Relaxed structures: Fm-3m CaS(100) on I4/mmm Sr2TiO4(001)

1 cell of CaS(100) on 1 of Sr2TiO4(001), with [01-1] along [010]; the film is strained by −3.4% and −3.4% in the plane and +1.3% along its normal. The learned potential PET-MAD placed the film on the substrate, for up to three pairs of terminations. DFT then relaxed up to 6 Å on each side of the interface, with the rest of the substrate held and the rest of the film rigid, and the same atoms of each slab alone.

The interface (7 Ca, 12 O, 7 S, 6 Sr and 3 Ti atoms), relaxed in r2SCAN+rVV10:
35
Lattice="3.8813 0 0 0 3.8813 0 0 0 50.4" pbc="T T F"
O 3.874 3.88 7.017
Sr 1.946 1.946 7.183
Ti 0.002 0.004 8.957
O 1.937 0.001 8.97
O 3.878 1.942 8.969
Sr 1.942 1.944 10.815
O 3.876 0.001 10.97
O 1.941 1.941 13.283
Sr 0 0 13.441
O 1.941 0 15.272
O 0 1.941 15.272
Ti 1.941 1.941 15.272
Sr 0 0 17.103
O 1.941 1.941 17.262
O 0.001 3.88 19.568
Sr 1.94 1.94 19.721
O 0.001 1.94 21.548
O 1.942 3.88 21.548
Ti 3.881 0 21.564
Sr 1.941 1.94 23.322
O 0.001 3.88 23.549
Ca 0.001 3.88 26.012
S 1.941 1.939 26.169
Ca 1.942 1.939 29.001
S 0.001 3.88 28.959
S 1.942 1.939 31.849
Ca 0.001 3.88 31.849
Ca 1.942 1.939 34.728
S 0.001 3.88 34.728
S 1.942 1.939 37.606
Ca 0.001 3.88 37.606
Ca 1.945 1.94 40.491
S 0.004 3.881 40.459
Ca 0.004 3.878 43.289
S 1.945 1.938 43.376

The strained slab of Fm-3m CaS(100) alone (7 Ca and 7 S atoms), relaxed in r2SCAN+rVV10:
14
Lattice="3.8813 0 0 0 3.8813 0 0 0 30.72" pbc="T T F"
S 1.943 1.938 6.709
Ca 0.002 3.879 6.806
Ca 1.942 1.939 9.597
S 0.001 3.88 9.619
Ca 0 0 12.479
S 1.941 1.941 12.479
S 0 0 15.357
Ca 1.941 1.941 15.357
Ca 0 0 18.236
S 1.941 1.941 18.236
S 0.003 0.001 21.088
Ca 1.944 1.942 21.121
Ca 0.003 3.88 23.919
S 1.944 1.94 24.005
